Relaxed structures from a DFT study of the reaction 2 Sb (top layer) → Sb2(g) + a dimer vacancy (desorption of a group V dimer) at the two atoms of one dimer (bare Sb and bare Sb) on clean Ge(001)-2×1

They can include metastable forms and reference structures, such as a clean host or a free molecule. Learned potentials proposed many of the starting structures, and made any amorphous part.

A slab (Ge110H32Sb2), relaxed in r2SCAN+rVV10 with the first 64 atoms held:
144
Lattice="16.001 0 0 0 16.001 0 0 0 22.5" pbc="T T F"
H 2 0.829 6
H 6 0.829 6
H 10.001 0.829 6
H 14.001 0.829 6
H 2 3.171 6
H 6 3.171 6
H 10.001 3.171 6
H 14.001 3.171 6
H 2 4.829 6
H 6 4.829 6
H 10.001 4.829 6
H 14.001 4.829 6
H 2 7.171 6
H 6 7.171 6
H 10.001 7.171 6
H 14.001 7.171 6
H 2 8.83 6
H 6 8.83 6
H 10.001 8.83 6
H 14.001 8.83 6
H 2 11.172 6
H 6 11.172 6
H 10.001 11.172 6
H 14.001 11.172 6
H 2 12.83 6
H 6 12.83 6
H 10.001 12.83 6
H 14.001 12.83 6
H 2 15.172 6
H 6 15.172 6
H 10.001 15.172 6
H 14.001 15.172 6
Ge 2 2 7
Ge 6 2 7
Ge 10.001 2 7
Ge 14.001 2 7
Ge 2 6 7
Ge 6 6 7
Ge 10.001 6 7
Ge 14.001 6 7
Ge 2 10.001 7
Ge 6 10.001 7
Ge 10.001 10.001 7
Ge 14.001 10.001 7
Ge 2 14.001 7
Ge 6 14.001 7
Ge 10.001 14.001 7
Ge 14.001 14.001 7
Ge 0 2 8.414
Ge 4 2 8.414
Ge 8.001 2 8.414
Ge 12.001 2 8.414
Ge 0 6 8.414
Ge 4 6 8.414
Ge 8.001 6 8.414
Ge 12.001 6 8.414
Ge 0 10.001 8.414
Ge 4 10.001 8.414
Ge 8.001 10.001 8.414
Ge 12.001 10.001 8.414
Ge 0 14.001 8.414
Ge 4 14.001 8.414
Ge 8.001 14.001 8.414
Ge 12.001 14.001 8.414
Ge 4.014 0 9.826
Ge 7.937 0 9.824
Ge 12.01 0 9.826
Ge 15.937 0 9.822
Ge 4.06 4 9.822
Ge 7.989 3.998 9.822
Ge 12.057 4 9.827
Ge 15.983 4.001 9.826
Ge 4.012 8 9.825
Ge 7.948 8.001 9.819
Ge 12.028 8 9.817
Ge 15.937 8.001 9.826
Ge 4.059 12.001 9.822
Ge 7.989 12.003 9.822
Ge 12.057 12.001 9.827
Ge 15.984 12 9.826
Ge 1.966 0 11.143
Ge 2.03 4.002 11.145
Ge 1.968 8.001 11.147
Ge 9.985 8 11.126
Ge 2.03 12.001 11.145
Ge 9.963 -0.001 11.151
Ge 10.024 4.01 11.153
Ge 10.024 11.992 11.154
Ge 5.972 0 11.331
Ge 13.971 0 11.328
Ge 6.032 3.993 11.322
Ge 14.026 4.004 11.332
Ge 5.98 8 11.319
Ge 13.975 8 11.338
Ge 6.031 12.007 11.322
Ge 14.026 11.996 11.332
Ge 2.002 2.001 12.532
Ge 10.006 2.003 12.535
Ge 2.002 6 12.538
Ge 10.047 6.02 12.516
Ge 2.001 10.002 12.536
Ge 10.046 9.98 12.514
Ge 2.002 14.002 12.534
Ge 10.006 13.997 12.54
Ge 6.004 2 12.795
Ge 14.005 1.999 12.788
Ge 5.989 5.998 12.775
Ge 13.991 5.997 12.802
Ge 5.988 10.002 12.775
Ge 13.99 10.003 12.804
Ge 6.003 14.001 12.793
Ge 14.005 14.001 12.787
Ge 0.09 1.869 14.127
Ge 8.091 1.85 14.136
Ge 3.914 2.13 14.127
Ge 11.922 2.123 14.127
Ge 3.916 5.869 14.135
Ge 11.883 5.912 14.113
Ge 8.118 6.031 14.053
Ge 0.083 6.128 14.129
Ge 0.084 9.87 14.128
Ge 8.118 9.97 14.05
Ge 3.914 10.133 14.134
Ge 11.882 10.09 14.112
Ge 3.915 13.872 14.129
Ge 11.924 13.879 14.13
Ge 0.088 14.129 14.128
Ge 8.087 14.151 14.139
Ge 3.014 0 14.914
Ge 11.018 0 14.915
Ge 9.049 3.942 14.923
Ge 0.987 4 14.914
Ge 3.016 8 14.918
Ge 0.987 11.998 14.915
Ge 9.046 12.059 14.922
Ge 0.624 -0.001 15.741
Ge 3.379 3.996 15.746
Ge 11.431 4.012 15.716
Ge 0.622 7.999 15.743
Sb 11.541 8.001 15.733
Ge 3.379 12.005 15.746
Ge 11.428 11.989 15.717
Ge 8.627 0.001 15.754
Sb 8.611 8.001 15.775

A slab (Ge110H32Sb2), relaxed in r2SCAN+rVV10 with the first 64 atoms held:
144
Lattice="16.001 0 0 0 16.001 0 0 0 25" pbc="T T F"
H 2 0.829 6
H 6 0.829 6
H 10.001 0.829 6
H 14.001 0.829 6
H 2 3.171 6
H 6 3.171 6
H 10.001 3.171 6
H 14.001 3.171 6
H 2 4.829 6
H 6 4.829 6
H 10.001 4.829 6
H 14.001 4.829 6
H 2 7.171 6
H 6 7.171 6
H 10.001 7.171 6
H 14.001 7.171 6
H 2 8.83 6
H 6 8.83 6
H 10.001 8.83 6
H 14.001 8.83 6
H 2 11.172 6
H 6 11.172 6
H 10.001 11.172 6
H 14.001 11.172 6
H 2 12.83 6
H 6 12.83 6
H 10.001 12.83 6
H 14.001 12.83 6
H 2 15.172 6
H 6 15.172 6
H 10.001 15.172 6
H 14.001 15.172 6
Ge 2 2 7
Ge 6 2 7
Ge 10.001 2 7
Ge 14.001 2 7
Ge 2 6 7
Ge 6 6 7
Ge 10.001 6 7
Ge 14.001 6 7
Ge 2 10.001 7
Ge 6 10.001 7
Ge 10.001 10.001 7
Ge 14.001 10.001 7
Ge 2 14.001 7
Ge 6 14.001 7
Ge 10.001 14.001 7
Ge 14.001 14.001 7
Ge 0 2 8.414
Ge 4 2 8.414
Ge 8.001 2 8.414
Ge 12.001 2 8.414
Ge 0 6 8.414
Ge 4 6 8.414
Ge 8.001 6 8.414
Ge 12.001 6 8.414
Ge 0 10.001 8.414
Ge 4 10.001 8.414
Ge 8.001 10.001 8.414
Ge 12.001 10.001 8.414
Ge 0 14.001 8.414
Ge 4 14.001 8.414
Ge 8.001 14.001 8.414
Ge 12.001 14.001 8.414
Ge 4.014 0 9.826
Ge 7.935 0 9.822
Ge 12.011 -0.001 9.825
Ge 15.937 0 9.822
Ge 4.06 4 9.822
Ge 7.989 3.998 9.822
Ge 12.058 4 9.826
Ge 15.984 4.001 9.825
Ge 4.013 8 9.826
Ge 7.947 8 9.818
Ge 12.028 8 9.817
Ge 15.937 8.001 9.826
Ge 4.06 12.001 9.822
Ge 7.99 12.003 9.823
Ge 12.058 12.001 9.827
Ge 15.984 12.001 9.826
Ge 1.967 0.001 11.144
Ge 9.963 0 11.146
Ge 2.03 4.002 11.145
Ge 1.968 8.001 11.148
Ge 9.983 8 11.125
Ge 2.031 12.002 11.145
Ge 10.025 4.01 11.152
Ge 10.026 11.993 11.154
Ge 5.972 0 11.332
Ge 13.971 -0.001 11.327
Ge 6.032 3.993 11.323
Ge 14.026 4.004 11.332
Ge 5.98 8 11.32
Ge 13.974 8 11.339
Ge 6.032 12.007 11.323
Ge 14.026 11.995 11.332
Ge 2 2.002 12.532
Ge 10.005 2.002 12.533
Ge 2 6 12.539
Ge 10.046 6.021 12.516
Ge 2.001 10.003 12.535
Ge 10.045 9.98 12.514
Ge 2.001 14.003 12.535
Ge 10.004 14.001 12.538
Ge 6.003 1.999 12.796
Ge 14.005 1.999 12.787
Ge 5.988 5.998 12.776
Ge 13.99 5.997 12.803
Ge 5.987 10.002 12.776
Ge 13.99 10.003 12.805
Ge 6.004 14.001 12.794
Ge 14.005 14.001 12.786
Ge 0.089 1.869 14.128
Ge 8.092 1.85 14.135
Ge 3.912 2.128 14.127
Ge 11.92 2.119 14.124
Ge 3.914 5.867 14.137
Ge 11.882 5.912 14.111
Ge 8.117 6.031 14.053
Ge 0.083 6.127 14.131
Ge 0.085 9.869 14.129
Ge 8.117 9.97 14.051
Ge 3.912 10.13 14.135
Ge 11.88 10.089 14.111
Ge 3.916 13.869 14.13
Ge 11.923 13.88 14.129
Ge 0.087 14.128 14.129
Ge 8.089 14.151 14.138
Ge 11.017 -0.001 14.92
Ge 9.053 3.943 14.918
Ge 0.982 3.999 14.92
Ge 3.014 7.997 14.919
Ge 0.985 11.997 14.917
Ge 9.05 12.058 14.919
Ge 3.014 15.998 14.913
Ge 3.377 3.993 15.747
Ge 11.432 4.011 15.71
Ge 0.622 7.998 15.744
Sb 11.536 8.001 15.731
Ge 3.379 12.003 15.748
Ge 11.427 11.988 15.712
Ge 0.624 15.999 15.742
Ge 8.626 0.001 15.755
Sb 8.608 8.001 15.777

A molecule (Sb2), relaxed in r2SCAN+rVV10:
2
Sb2
Sb -1.235 0.017 0.089
Sb 1.235 -0.017 -0.089
